Relaxed structures from a DFT study of these cases:
- pseudomorphic W on bare TiN(100)
- W (Im-3m)

They can include metastable forms and reference structures, such as a clean host or a free molecule. Learned potentials proposed many of the starting structures, and made any amorphous part.

Whole layers (N8Ti8W), relaxed in r2SCAN+rVV10 with the first 4 atoms held:
17
Lattice="2.4854 -1.6569 0 1.6569 2.4854 0 0 0 36.8" pbc="T T F"
Ti 0 0 2
N 2.071 0.414 2
N 0 0 4.112
Ti 2.071 0.414 4.112
Ti 2.484 -1.656 6.226
N 2.07 0.415 6.232
N 2.483 -1.656 8.332
Ti 2.069 0.416 8.353
N 2.068 0.416 10.448
Ti 2.482 -1.655 10.456
Ti 2.068 0.417 12.54
N 2.482 -1.655 12.574
Ti 2.481 -1.654 14.686
N 2.067 0.417 14.674
N 2.481 -1.654 16.761
Ti 2.066 0.418 16.774
W 2.48 -1.653 18.76

Whole layers (N8Ti8W), relaxed in r2SCAN+rVV10 with the first 4 atoms held:
17
Lattice="2.4854 -1.6569 0 1.6569 2.4854 0 0 0 36.8" pbc="T T F"
Ti 0 0 2
N 2.071 0.414 2
N 0 0 4.112
Ti 2.071 0.414 4.112
Ti 0.001 -0.001 6.22
N 2.072 0.413 6.232
N 0.002 -0.002 8.326
Ti 2.074 0.413 8.356
N 2.075 0.412 10.447
Ti 0.003 -0.002 10.452
Ti 2.077 0.411 12.537
N 0.005 -0.003 12.578
N 2.079 0.409 14.685
Ti 0.016 -0.011 14.792
N 2.478 -1.652 16.727
Ti 2.082 0.407 17.145
W 1.318 0.916 19.521

Whole layers (N8Ti8W), relaxed in r2SCAN+rVV10 with the first 4 atoms held:
17
Lattice="2.4854 -1.6569 0 1.6569 2.4854 0 0 0 36.8" pbc="T T F"
Ti 0 0 2
N 2.071 0.414 2
N 0 0 4.112
Ti 2.071 0.414 4.112
Ti 0 0 6.236
N 2.071 0.414 6.229
N 0 0 8.327
Ti 2.071 0.414 8.36
Ti 0 0 10.428
N 2.071 0.414 10.467
N 0 0 12.569
Ti 2.071 0.414 12.578
N 2.071 0.414 14.638
Ti 0 0 14.685
Ti 2.071 0.414 16.701
N 0 0 17.103
W 1.243 -0.828 18.76

Whole layers (N8Ti8W), relaxed in PBEsol with the first 4 atoms held:
17
Lattice="2.4854 -1.6569 0 1.6569 2.4854 0 0 0 36.8" pbc="T T F"
Ti 0 0 2
N 2.071 0.414 2
N 0 0 4.112
Ti 2.071 0.414 4.112
Ti 0 0 6.203
N 2.071 0.414 6.215
N 0 0 8.293
Ti 2.071 0.414 8.322
Ti 2.485 -1.657 10.401
N 2.071 0.415 10.398
N 2.485 -1.657 12.507
Ti 2.071 0.415 12.47
Ti 2.485 -1.656 14.606
N 2.07 0.415 14.587
N 2.484 -1.656 16.673
Ti 2.07 0.415 16.655
W 2.484 -1.656 18.64

Whole layers (N8Ti8W), relaxed in rev-vdW-DF2 with the first 4 atoms held:
17
Lattice="2.4854 -1.6569 0 1.6569 2.4854 0 0 0 36.8" pbc="T T F"
Ti 0 0 2
N 2.071 0.414 2
N 0 0 4.112
Ti 2.071 0.414 4.112
Ti 2.484 -1.656 6.229
N 2.07 0.415 6.237
N 2.482 -1.655 8.339
Ti 2.068 0.416 8.361
Ti 2.481 -1.654 10.466
N 2.067 0.417 10.46
N 2.479 -1.653 12.589
Ti 2.065 0.418 12.554
Ti 2.479 -1.652 14.703
N 2.064 0.419 14.692
N 2.478 -1.652 16.792
Ti 2.064 0.419 16.785
W 2.478 -1.652 18.785

Whole layers (N8Ti8W), relaxed in RPBE with the first 4 atoms held:
17
Lattice="2.4854 -1.6569 0 1.6569 2.4854 0 0 0 36.8" pbc="T T F"
Ti 0 0 2
N 2.071 0.414 2
N 0 0 4.112
Ti 2.071 0.414 4.112
Ti 2.485 -1.656 6.274
N 2.07 0.415 6.273
N 2.484 -1.656 8.414
Ti 2.07 0.415 8.428
Ti 2.483 -1.656 10.574
N 2.069 0.416 10.564
N 2.483 -1.655 12.725
Ti 2.069 0.416 12.696
Ti 2.483 -1.655 14.866
N 2.068 0.416 14.867
N 2.482 -1.655 16.996
Ti 2.068 0.416 16.994
W 2.482 -1.655 19.016

Whole layers (N8Ti8W2), relaxed in r2SCAN+rVV10 with the first 4 atoms held:
18
Lattice="2.4854 -1.6569 0 1.6569 2.4854 0 0 0 36.8" pbc="T T F"
Ti 0 0 2
N 2.071 0.414 2
N 0 0 4.112
Ti 2.071 0.414 4.112
N 2.071 0.414 6.231
Ti 1.656 2.485 6.222
Ti 2.07 0.413 8.35
N 4.141 0.828 8.329
N 2.07 0.413 10.441
Ti 4.141 0.827 10.457
Ti 2.069 0.413 12.523
N 4.141 0.827 12.578
N 2.069 0.413 14.683
Ti 4.14 0.827 14.684
N 4.14 0.827 16.705
Ti 2.069 0.413 16.86
W 4.139 0.827 18.818
W 2.066 0.414 20.328

Whole layers (N8Ti8W2), relaxed in PBEsol with the first 4 atoms held:
18
Lattice="2.4854 -1.6569 0 1.6569 2.4854 0 0 0 36.8" pbc="T T F"
Ti 0 0 2
N 2.071 0.414 2
N 0 0 4.112
Ti 2.071 0.414 4.112
Ti 2.484 -1.656 6.199
N 2.07 0.415 6.214
Ti 2.068 0.416 8.322
N 4.139 0.83 8.29
N 2.066 0.417 10.393
Ti 4.138 0.831 10.4
Ti 2.064 0.418 12.454
N 4.136 0.832 12.51
N 2.063 0.418 14.594
Ti 4.135 0.832 14.606
N 4.133 0.833 16.623
Ti 2.063 0.419 16.711
W 4.133 0.834 18.706
W 2.061 0.42 20.221

Whole layers (N8Ti8W2), relaxed in rev-vdW-DF2 with the first 4 atoms held:
18
Lattice="2.4854 -1.6569 0 1.6569 2.4854 0 0 0 36.8" pbc="T T F"
Ti 0 0 2
N 2.071 0.414 2
N 0 0 4.112
Ti 2.071 0.414 4.112
Ti 2.484 -1.656 6.222
N 2.07 0.415 6.235
N 2.484 -1.656 8.332
Ti 2.069 0.415 8.36
N 2.068 0.416 10.451
Ti 4.14 0.83 10.462
Ti 2.067 0.416 12.531
N 4.139 0.83 12.589
N 2.067 0.417 14.692
Ti 4.138 0.831 14.703
N 4.137 0.831 16.735
Ti 2.066 0.417 16.839
W 4.136 0.831 18.844
W 2.065 0.418 20.388

Whole layers (N8Ti8W2), relaxed in RPBE with the first 4 atoms held:
18
Lattice="2.4854 -1.6569 0 1.6569 2.4854 0 0 0 36.8" pbc="T T F"
Ti 0 0 2
N 2.071 0.414 2
N 0 0 4.112
Ti 2.071 0.414 4.112
Ti 0.002 -0.001 6.267
N 2.073 0.413 6.272
N 0.004 -0.002 8.41
Ti 2.075 0.412 8.427
Ti 0.006 -0.003 10.575
N 2.077 0.411 10.557
N 0.007 -0.004 12.732
Ti 2.079 0.41 12.674
Ti 0.009 -0.005 14.88
N 2.08 0.41 14.873
N 0.009 -0.005 16.941
Ti 2.081 0.409 17.067
W 0.01 -0.005 19.087
W 2.083 0.408 20.665

Whole layers (N8Ti8W3, net moment 0.5 μB), relaxed in r2SCAN+rVV10 with the first 4 atoms held:
19
Lattice="2.4854 -1.6569 0 1.6569 2.4854 0 0 0 36.8" pbc="T T F"
Ti 0 0 2
N 2.071 0.414 2
N 0 0 4.112
Ti 2.071 0.414 4.112
Ti 0 0 6.216
N 2.071 0.414 6.233
N 0 0 8.323
Ti 2.072 0.414 8.356
N 2.072 0.414 10.439
Ti 0.001 0 10.452
Ti 2.072 0.414 12.513
N 0 0 12.575
Ti 0 0 14.686
N 2.071 0.414 14.672
N 0 0 16.707
Ti 2.071 0.414 16.843
W 0 0 18.784
W 2.072 0.414 20.408
W 0.001 0 22.032

Whole layers (N8Ti8W3), relaxed in PBEsol with the first 4 atoms held:
19
Lattice="2.4854 -1.6569 0 1.6569 2.4854 0 0 0 36.8" pbc="T T F"
Ti 0 0 2
N 2.071 0.414 2
N 0 0 4.112
Ti 2.071 0.414 4.112
Ti 0 0 6.197
N 2.071 0.414 6.216
N 0.001 0 8.287
Ti 2.072 0.414 8.328
Ti 0.001 0 10.398
N 2.072 0.414 10.395
N 0.002 0 12.511
Ti 2.073 0.414 12.453
Ti 0.003 0 14.61
N 2.074 0.414 14.592
N 0.004 -0.001 16.634
Ti 2.076 0.414 16.704
W 0.006 -0.001 18.681
W 2.077 0.413 20.316
W 0.006 -0.001 21.92

Whole layers (N8Ti8W3), relaxed in rev-vdW-DF2 with the first 4 atoms held:
19
Lattice="2.4854 -1.6569 0 1.6569 2.4854 0 0 0 36.8" pbc="T T F"
Ti 0 0 2
N 2.071 0.414 2
N 0 0 4.112
Ti 2.071 0.414 4.112
Ti 0 0 6.217
N 2.071 0.414 6.236
N 0 0 8.326
Ti 2.071 0.414 8.364
N 2.071 0.414 10.449
Ti 2.485 -1.657 10.456
Ti 2.071 0.414 12.524
N 0 0 12.585
Ti 0 0 14.701
N 2.071 0.414 14.683
N 0.001 -0.001 16.739
Ti 2.072 0.414 16.82
W 0.001 -0.001 18.809
W 2.073 0.413 20.463
W 0.002 -0.001 22.1

Whole layers (N8Ti8W3), relaxed in RPBE with the first 4 atoms held:
19
Lattice="2.4854 -1.6569 0 1.6569 2.4854 0 0 0 36.8" pbc="T T F"
Ti 0 0 2
N 2.071 0.414 2
N 0 0 4.112
Ti 2.071 0.414 4.112
Ti 2.485 -1.657 6.258
N 2.071 0.414 6.274
N 2.485 -1.657 8.401
Ti 2.071 0.414 8.434
N 2.07 0.415 10.553
Ti 4.141 0.829 10.565
Ti 2.07 0.415 12.659
N 4.141 0.829 12.726
N 2.069 0.415 14.858
Ti 4.141 0.829 14.88
N 4.141 0.829 16.945
Ti 2.069 0.415 17.033
W 4.14 0.829 19.044
W 2.069 0.415 20.739
W 4.14 0.829 22.41
